Relaxed structures from a DFT study of SiH2I adsorbed on Ru/Si-terminated CsCl-type RuSi(110) precovered with 6.2 CO per nm²

They can include metastable forms and reference structures, such as a clean host or a free molecule. Learned potentials proposed many of the starting structures, and made any amorphous part.

A slab (C6O6Ru32Si32), relaxed in rev-vdW-DF2 with the first 32 atoms held:
76
Lattice="10.1525 0 0 -3.3842 9.5719 0 0 0 22.5" pbc="T T F"
Ru 0.846 1.196 6
Si 3.384 1.196 6
Ru 5.922 1.196 6
Si 8.46 1.196 6
Si 0 3.59 6
Ru 2.538 3.59 6
Si 5.076 3.59 6
Ru 7.614 3.59 6
Ru -0.846 5.982 6
Si 1.692 5.982 6
Ru 4.23 5.982 6
Si 6.768 5.982 6
Si -1.692 8.375 6
Ru 0.846 8.375 6
Si 3.384 8.375 6
Ru 5.922 8.375 6
Si 0 0 8.072
Ru 2.538 0 8.072
Si 5.076 0 8.072
Ru 7.614 0 8.072
Ru -0.846 2.393 8.072
Si 1.692 2.393 8.072
Ru 4.23 2.393 8.072
Si 6.768 2.393 8.072
Si -1.692 4.786 8.072
Ru 0.846 4.786 8.072
Si 3.384 4.786 8.072
Ru 5.922 4.786 8.072
Ru -2.538 7.179 8.072
Si 0 7.179 8.072
Ru 2.538 7.179 8.072
Si 5.076 7.179 8.072
Si 8.45 1.167 10.145
Ru 5.856 1.252 10.132
Ru 7.681 3.534 10.132
Si 5.087 3.618 10.145
Ru 4.163 6.038 10.132
Si 6.758 5.953 10.145
Ru 5.989 8.32 10.132
Si 3.394 8.404 10.145
Ru 0.85 1.187 10.177
Si 3.379 1.206 10.162
Si 0.005 3.58 10.162
Ru 2.534 3.599 10.177
Ru -0.842 5.973 10.177
Si 1.687 5.992 10.162
Si -1.687 8.366 10.162
Ru 0.842 8.385 10.177
Ru 7.615 0 12.065
Ru 5.922 4.786 12.065
Si 5.105 0.039 12.22
Si 1.692 2.393 12.207
Si 6.768 2.393 12.245
Si 8.432 4.747 12.219
Si 3.413 4.825 12.22
Si 0 7.179 12.207
Si 5.076 7.179 12.246
Si 6.739 9.533 12.219
Ru 2.537 0 12.329
Ru 4.232 2.425 12.34
Ru 9.305 2.361 12.34
Ru 0.847 4.785 12.329
Ru 7.615 7.146 12.34
Ru 2.538 7.212 12.34
C 2.537 0 14.226
C 9.238 2.18 14.229
C 4.3 2.606 14.229
C 0.844 4.786 14.226
C 7.544 6.966 14.229
C 2.608 7.39 14.229
O 2.537 0 15.38
O 9.182 2.045 15.374
O 4.356 2.741 15.374
O 0.843 4.786 15.38
O 7.487 6.83 15.374
O 2.666 7.524 15.374

A slab (C6O6Ru32Si32), relaxed in rev-vdW-DF2 with the first 32 atoms held:
76
Lattice="10.1525 0 0 -3.3842 9.5719 0 0 0 22.5" pbc="T T F"
Ru 0.846 1.196 6
Si 3.384 1.196 6
Ru 5.922 1.196 6
Si 8.46 1.196 6
Si 0 3.59 6
Ru 2.538 3.59 6
Si 5.076 3.59 6
Ru 7.614 3.59 6
Ru -0.846 5.982 6
Si 1.692 5.982 6
Ru 4.23 5.982 6
Si 6.768 5.982 6
Si -1.692 8.375 6
Ru 0.846 8.375 6
Si 3.384 8.375 6
Ru 5.922 8.375 6
Si 0 0 8.072
Ru 2.538 0 8.072
Si 5.076 0 8.072
Ru 7.614 0 8.072
Ru -0.846 2.393 8.072
Si 1.692 2.393 8.072
Ru 4.23 2.393 8.072
Si 6.768 2.393 8.072
Si -1.692 4.786 8.072
Ru 0.846 4.786 8.072
Si 3.384 4.786 8.072
Ru 5.922 4.786 8.072
Ru -2.538 7.179 8.072
Si 0 7.179 8.072
Ru 2.538 7.179 8.072
Si 5.076 7.179 8.072
Ru 5.874 1.23 10.118
Ru 4.278 5.949 10.118
Ru 5.997 8.325 10.134
Ru 0.772 8.425 10.135
Si 3.384 8.375 10.133
Ru 0.816 1.214 10.167
Si 3.378 1.202 10.167
Si 8.435 1.166 10.159
Si 0 3.589 10.162
Ru 2.533 3.592 10.175
Si 5.076 3.589 10.159
Ru 7.62 3.586 10.175
Ru -0.816 5.965 10.167
Si 1.717 6.013 10.159
Si 6.774 5.977 10.167
Si -1.692 8.375 10.157
Ru 2.53 7.235 12.074
Ru 4.238 9.516 12.074
Si 6.753 2.307 12.196
Si 1.653 2.39 12.197
Si -1.653 4.788 12.197
Si 3.399 4.872 12.196
Si 0.044 7.189 12.2
Si 6.724 9.561 12.2
Ru 2.475 0.046 12.316
Si 5.126 -0.001 12.315
Ru 4.269 2.368 12.303
Ru 9.243 2.408 12.348
Ru 0.91 4.771 12.349
Ru 5.884 4.811 12.303
Ru -2.475 7.132 12.316
Si 5.026 7.179 12.315
C 9.234 2.252 14.238
C 3.99 2.59 14.178
C 6.165 4.586 14.177
C 0.921 4.924 14.238
C 7.526 7.221 14.212
C -0.757 9.527 14.212
O 3.802 2.745 15.306
O 6.355 4.431 15.305
O 9.219 2.155 15.388
O 0.939 5.019 15.388
O 7.419 7.279 15.359
O -0.649 9.469 15.359

A slab (C6O6Ru32Si32), relaxed in rev-vdW-DF2 with the first 32 atoms held:
76
Lattice="10.1525 0 0 -3.3842 9.5719 0 0 0 22.5" pbc="T T F"
Ru 0.846 1.196 6
Si 3.384 1.196 6
Ru 5.922 1.196 6
Si 8.46 1.196 6
Si 0 3.59 6
Ru 2.538 3.59 6
Si 5.076 3.59 6
Ru 7.614 3.59 6
Ru -0.846 5.982 6
Si 1.692 5.982 6
Ru 4.23 5.982 6
Si 6.768 5.982 6
Si -1.692 8.375 6
Ru 0.846 8.375 6
Si 3.384 8.375 6
Ru 5.922 8.375 6
Si 0 0 8.072
Ru 2.538 0 8.072
Si 5.076 0 8.072
Ru 7.614 0 8.072
Ru -0.846 2.393 8.072
Si 1.692 2.393 8.072
Ru 4.23 2.393 8.072
Si 6.768 2.393 8.072
Si -1.692 4.786 8.072
Ru 0.846 4.786 8.072
Si 3.384 4.786 8.072
Ru 5.922 4.786 8.072
Ru -2.538 7.179 8.072
Si 0 7.179 8.072
Ru 2.538 7.179 8.072
Si 5.076 7.179 8.072
Ru 5.857 1.243 10.14
Si 8.439 1.177 10.146
Ru -0.78 5.936 10.14
Si 6.79 6.002 10.146
Si -1.703 8.349 10.146
Si 3.395 8.402 10.146
Ru 5.922 8.376 10.076
Ru 0.843 1.192 10.172
Si 3.375 1.195 10.16
Si 0.002 3.58 10.16
Ru 2.538 3.589 10.178
Si 5.075 3.599 10.16
Ru 7.615 3.589 10.175
Si 1.702 5.984 10.16
Ru 4.234 5.987 10.172
Ru 0.846 8.375 10.175
Ru 7.606 0.006 12.083
Ru -2.53 7.173 12.083
Si 5.09 0.018 12.225
Si 1.682 2.377 12.204
Si 6.757 2.374 12.225
Si -1.679 4.805 12.226
Si 3.396 4.801 12.204
Si -0.014 7.16 12.226
Si 5.11 7.226 12.211
Si 6.735 9.525 12.211
Ru 4.215 2.404 12.341
Ru 9.291 2.372 12.326
Ru 0.861 4.775 12.341
Ru 5.94 4.806 12.327
Ru 2.553 7.201 12.326
Ru -0.859 9.549 12.327
C 9.191 2.209 14.212
C 4.195 2.418 14.242
C 0.902 4.747 14.242
C 6.038 4.972 14.212
C 2.672 7.349 14.212
C -0.982 9.4 14.212
O 9.114 2.095 15.358
O 4.18 2.429 15.396
O 0.933 4.725 15.395
O 6.114 5.088 15.358
O 2.754 7.46 15.358
O -1.065 9.29 15.358

A slab (C6O6Ru32Si32), relaxed in rev-vdW-DF2 with the first 32 atoms held:
76
Lattice="10.1525 0 0 -3.3842 9.5719 0 0 0 22.5" pbc="T T F"
Ru 0.846 1.196 6
Si 3.384 1.196 6
Ru 5.922 1.196 6
Si 8.46 1.196 6
Si 0 3.59 6
Ru 2.538 3.59 6
Si 5.076 3.59 6
Ru 7.614 3.59 6
Ru -0.846 5.982 6
Si 1.692 5.982 6
Ru 4.23 5.982 6
Si 6.768 5.982 6
Si -1.692 8.375 6
Ru 0.846 8.375 6
Si 3.384 8.375 6
Ru 5.922 8.375 6
Si 0 0 8.072
Ru 2.538 0 8.072
Si 5.076 0 8.072
Ru 7.614 0 8.072
Ru -0.846 2.393 8.072
Si 1.692 2.393 8.072
Ru 4.23 2.393 8.072
Si 6.768 2.393 8.072
Si -1.692 4.786 8.072
Ru 0.846 4.786 8.072
Si 3.384 4.786 8.072
Ru 5.922 4.786 8.072
Ru -2.538 7.179 8.072
Si 0 7.179 8.072
Ru 2.538 7.179 8.072
Si 5.076 7.179 8.072
Ru 5.85 1.25 10.134
Ru 4.302 5.929 10.134
Ru 5.97 8.341 10.118
Ru 0.798 8.41 10.118
Si 3.384 8.375 10.133
Ru 0.841 1.2 10.175
Si 3.377 1.2 10.167
Si 8.44 1.163 10.159
Si 0 3.59 10.162
Ru 2.512 3.612 10.167
Si 5.076 3.59 10.157
Ru 7.641 3.567 10.167
Ru -0.841 5.979 10.175
Si 1.712 6.016 10.159
Si 6.776 5.979 10.167
Si -1.692 8.376 10.159
Ru 2.593 7.19 12.074
Ru 4.175 9.561 12.074
Si 6.772 2.348 12.2
Si 1.681 2.43 12.197
Si 8.472 4.749 12.197
Si 3.38 4.831 12.2
Si 0.076 7.221 12.197
Si 6.692 9.53 12.197
Ru -0.811 2.338 12.348
Ru 4.165 2.438 12.315
Ru 5.988 4.742 12.315
Ru 0.811 4.84 12.348
Si 5.059 7.226 12.315
Ru 7.578 7.207 12.303
Ru -0.809 9.544 12.303
Si 1.709 9.525 12.315
C 2.271 0.162 14.178
C 4.3 2.325 14.212
C 9.191 2.284 14.237
C 0.962 4.894 14.237
C 5.853 4.855 14.212
C -2.271 7.018 14.178
O 2.063 0.288 15.305
O -2.062 6.892 15.305
O 4.39 2.244 15.359
O 9.099 2.243 15.387
O 1.055 4.936 15.387
O 5.764 4.936 15.359

A slab (C6H2IO6Ru32Si33), relaxed in rev-vdW-DF2 with the first 32 atoms held:
80
Lattice="10.1525 0 0 -3.3842 9.5719 0 0 0 22.5" pbc="T T F"
Ru 0.846 1.196 6
Si 3.384 1.196 6
Ru 5.922 1.196 6
Si 8.46 1.196 6
Si 0 3.59 6
Ru 2.538 3.59 6
Si 5.076 3.59 6
Ru 7.614 3.59 6
Ru -0.846 5.982 6
Si 1.692 5.982 6
Ru 4.23 5.982 6
Si 6.768 5.982 6
Si -1.692 8.375 6
Ru 0.846 8.375 6
Si 3.384 8.375 6
Ru 5.922 8.375 6
Si 0 0 8.072
Ru 2.538 0 8.072
Si 5.076 0 8.072
Ru 7.614 0 8.072
Ru -0.846 2.393 8.072
Si 1.692 2.393 8.072
Ru 4.23 2.393 8.072
Si 6.768 2.393 8.072
Si -1.692 4.786 8.072
Ru 0.846 4.786 8.072
Si 3.384 4.786 8.072
Ru 5.922 4.786 8.072
Ru -2.538 7.179 8.072
Si 0 7.179 8.072
Ru 2.538 7.179 8.072
Si 5.076 7.179 8.072
Si 3.405 1.214 10.143
Si -0.029 3.536 10.15
Ru 2.573 3.574 10.139
Si 5.089 3.618 10.15
Ru 7.599 3.612 10.144
Ru -0.876 6.018 10.133
Si 6.769 6.011 10.136
Si -1.67 8.402 10.148
Si 3.374 8.357 10.148
Ru 0.874 1.186 10.151
Ru 5.934 1.193 10.17
Si 8.455 1.184 10.155
Si 1.673 5.953 10.155
Ru 4.216 5.986 10.182
Ru 0.857 8.364 10.177
Ru 5.915 8.384 10.175
Si 0.012 0.045 12.199
Ru 9.253 2.303 12.213
Si 1.76 2.404 12.239
Si 6.815 2.413 12.18
Ru 0.722 4.624 12.155
Si 3.288 4.732 12.225
Si -1.72 4.862 12.173
Si -0.014 7.085 12.208
Si 5.041 7.179 12.187
Si 1.709 9.534 12.176
Ru 2.61 0.106 12.311
Ru 4.319 2.489 12.3
Ru 6.004 4.88 12.312
Ru -2.477 7.297 12.303
Ru 4.166 9.487 12.342
Ru 2.455 7.059 12.354
H 9.268 2.369 13.986
C 7.647 0.017 14.237
C 4.615 2.277 14.169
Si -0.11 3.824 14.243
C 5.793 4.963 14.205
C 7.503 7.399 14.195
C -0.553 9.46 14.193
C 2.395 6.992 14.251
H -1.21 4.479 15.025
O 4.868 2.129 15.286
O 5.656 5.035 15.348
O 7.388 7.492 15.339
O -0.373 9.307 15.322
O 7.711 0.079 15.388
O 2.335 6.923 15.402
I 1.417 3.045 16.037

A slab (C6H2IO6Ru32Si33), relaxed in rev-vdW-DF2 with the first 32 atoms held:
80
Lattice="10.1525 0 0 -3.3842 9.5719 0 0 0 22.5" pbc="T T F"
Ru 0.846 1.196 6
Si 3.384 1.196 6
Ru 5.922 1.196 6
Si 8.46 1.196 6
Si 0 3.59 6
Ru 2.538 3.59 6
Si 5.076 3.59 6
Ru 7.614 3.59 6
Ru -0.846 5.982 6
Si 1.692 5.982 6
Ru 4.23 5.982 6
Si 6.768 5.982 6
Si -1.692 8.375 6
Ru 0.846 8.375 6
Si 3.384 8.375 6
Ru 5.922 8.375 6
Si 0 0 8.072
Ru 2.538 0 8.072
Si 5.076 0 8.072
Ru 7.614 0 8.072
Ru -0.846 2.393 8.072
Si 1.692 2.393 8.072
Ru 4.23 2.393 8.072
Si 6.768 2.393 8.072
Si -1.692 4.786 8.072
Ru 0.846 4.786 8.072
Si 3.384 4.786 8.072
Ru 5.922 4.786 8.072
Ru -2.538 7.179 8.072
Si 0 7.179 8.072
Ru 2.538 7.179 8.072
Si 5.076 7.179 8.072
Ru 0.84 1.204 10.145
Ru 5.926 1.191 10.136
Si -0.005 3.59 10.148
Ru 2.49 3.628 10.147
Si 3.363 1.161 10.169
Si 8.463 1.199 10.155
Si 5.07 3.578 10.155
Ru 7.624 3.576 10.174
Ru -0.87 6.002 10.166
Si 1.699 5.985 10.15
Ru 4.258 5.962 10.17
Si 6.769 5.981 10.151
Ru 0.894 8.343 10.159
Si -1.678 8.396 10.171
Si 3.392 8.373 10.153
Ru 5.913 8.386 10.172
Si 0.045 0.008 12.205
Si 5.093 0.057 12.21
Si 1.701 2.4 12.204
Ru 4.15 2.405 12.18
Si 6.696 2.354 12.206
Si 3.381 4.763 12.197
Si 8.457 4.785 12.179
Si 0 7.186 12.194
Si 5.082 7.152 12.196
Ru -0.791 9.505 12.192
Ru 7.563 0.058 12.3
Ru -0.763 2.347 12.308
Ru 5.989 4.722 12.334
Ru 0.778 4.847 12.312
Ru 2.625 7.136 12.322
Ru 7.536 7.217 12.322
C 9.059 2.548 14.175
C 0.906 4.737 14.205
C 5.836 4.841 14.22
C -2.359 7.038 14.189
C 2.435 7.289 14.212
C 4.495 9.42 14.165
Si 4.14 2.249 14.568
I 2.578 0.282 15.078
H 5.378 1.832 15.305
O 8.842 2.677 15.302
O -2.2 6.9 15.326
O 4.71 9.281 15.291
H 3.499 3.314 15.395
O 0.973 4.674 15.356
O 5.748 4.92 15.371
O 2.325 7.386 15.357

A slab (C6H2IO6Ru32Si33), relaxed in rev-vdW-DF2 with the first 32 atoms held:
80
Lattice="10.1525 0 0 -3.3842 9.5719 0 0 0 22.5" pbc="T T F"
Ru 0.846 1.196 6
Si 3.384 1.196 6
Ru 5.922 1.196 6
Si 8.46 1.196 6
Si 0 3.59 6
Ru 2.538 3.59 6
Si 5.076 3.59 6
Ru 7.614 3.59 6
Ru -0.846 5.982 6
Si 1.692 5.982 6
Ru 4.23 5.982 6
Si 6.768 5.982 6
Si -1.692 8.375 6
Ru 0.846 8.375 6
Si 3.384 8.375 6
Ru 5.922 8.375 6
Si 0 0 8.072
Ru 2.538 0 8.072
Si 5.076 0 8.072
Ru 7.614 0 8.072
Ru -0.846 2.393 8.072
Si 1.692 2.393 8.072
Ru 4.23 2.393 8.072
Si 6.768 2.393 8.072
Si -1.692 4.786 8.072
Ru 0.846 4.786 8.072
Si 3.384 4.786 8.072
Ru 5.922 4.786 8.072
Ru -2.538 7.179 8.072
Si 0 7.179 8.072
Ru 2.538 7.179 8.072
Si 5.076 7.179 8.072
Ru 0.841 1.203 10.145
Ru 5.925 1.192 10.136
Si -0.005 3.589 10.148
Ru 2.489 3.627 10.146
Si 1.698 5.984 10.15
Si 3.364 1.161 10.169
Si 8.463 1.198 10.155
Si 5.071 3.579 10.155
Ru 7.624 3.575 10.174
Ru -0.871 6.001 10.166
Ru 4.258 5.962 10.17
Si 6.769 5.981 10.153
Ru 0.895 8.342 10.158
Si -1.678 8.395 10.171
Si 3.392 8.373 10.152
Ru 5.912 8.386 10.172
Si 0.045 0.004 12.209
Si 5.092 0.057 12.211
Si 1.7 2.398 12.203
Ru 4.149 2.407 12.181
Si 6.695 2.357 12.209
Si 3.377 4.761 12.194
Si 8.455 4.777 12.179
Si 0.007 7.187 12.191
Si 5.084 7.16 12.195
Ru -0.788 9.503 12.192
Ru 7.558 0.058 12.3
Ru -0.763 2.342 12.307
Ru 5.99 4.724 12.332
Ru 0.775 4.844 12.311
Ru 2.625 7.133 12.322
Ru 7.537 7.218 12.32
C 9.052 2.546 14.174
C 0.902 4.73 14.205
C 5.791 4.894 14.211
C -2.305 6.998 14.176
C 2.44 7.277 14.213
C 4.484 9.423 14.167
Si 4.14 2.251 14.568
I 2.583 0.278 15.077
H 5.38 1.842 15.306
O 8.829 2.677 15.299
O -2.105 6.827 15.303
O 4.693 9.286 15.294
H 3.496 3.314 15.395
O 0.968 4.662 15.355
O 5.67 5.017 15.355
O 2.333 7.365 15.359

A slab (C6O6Ru32Si32), relaxed in rev-vdW-DF2 with the first 32 atoms held:
76
Lattice="10.1525 0 0 -3.3842 9.5719 0 0 0 22.5" pbc="T T F"
Ru 0.846 1.196 6
Si 3.384 1.196 6
Ru 5.922 1.196 6
Si 8.46 1.196 6
Si 0 3.59 6
Ru 2.538 3.59 6
Si 5.076 3.59 6
Ru 7.614 3.59 6
Ru -0.846 5.982 6
Si 1.692 5.982 6
Ru 4.23 5.982 6
Si 6.768 5.982 6
Si -1.692 8.375 6
Ru 0.846 8.375 6
Si 3.384 8.375 6
Ru 5.922 8.375 6
Si 0 0 8.072
Ru 2.538 0 8.072
Si 5.076 0 8.072
Ru 7.614 0 8.072
Ru -0.846 2.393 8.072
Si 1.692 2.393 8.072
Ru 4.23 2.393 8.072
Si 6.768 2.393 8.072
Si -1.692 4.786 8.072
Ru 0.846 4.786 8.072
Si 3.384 4.786 8.072
Ru 5.922 4.786 8.072
Ru -2.538 7.179 8.072
Si 0 7.179 8.072
Ru 2.538 7.179 8.072
Si 5.076 7.179 8.072
Ru 0.92 1.143 10.135
Si 0 3.589 10.133
Ru 2.585 3.557 10.118
Ru 7.568 3.624 10.117
Ru -0.919 6.037 10.136
Si 3.392 1.194 10.167
Ru 5.926 1.194 10.174
Si 8.479 1.23 10.159
Si 5.077 3.59 10.159
Si 1.671 5.948 10.159
Ru 4.227 5.986 10.175
Si 6.761 5.987 10.167
Si -1.691 8.376 10.157
Ru 0.873 8.352 10.167
Si 3.384 8.375 10.162
Ru 5.895 8.399 10.167
Ru -0.79 2.401 12.073
Ru 0.788 4.775 12.075
Si -0.004 0.045 12.199
Si 6.845 2.434 12.198
Si 3.307 4.743 12.198
Si 0.005 7.134 12.2
Si 5.065 7.215 12.196
Si 1.704 9.535 12.197
Ru 7.575 0.055 12.347
Si 1.675 2.44 12.314
Ru 4.192 2.426 12.304
Si -1.675 4.736 12.317
Ru 5.964 4.757 12.303
Ru 2.575 7.121 12.348
Ru 7.546 7.228 12.316
Ru -0.774 9.527 12.316
C 2.468 0.076 14.211
C 7.742 0.098 14.235
C 4.503 2.232 14.176
C 5.655 4.95 14.176
C -2.47 7.116 14.213
C 2.41 7.076 14.236
O 4.715 2.106 15.303
O 5.444 5.078 15.303
O 7.845 0.132 15.384
O 2.375 0.164 15.357
O -2.38 7.037 15.36
O 2.309 7.042 15.385
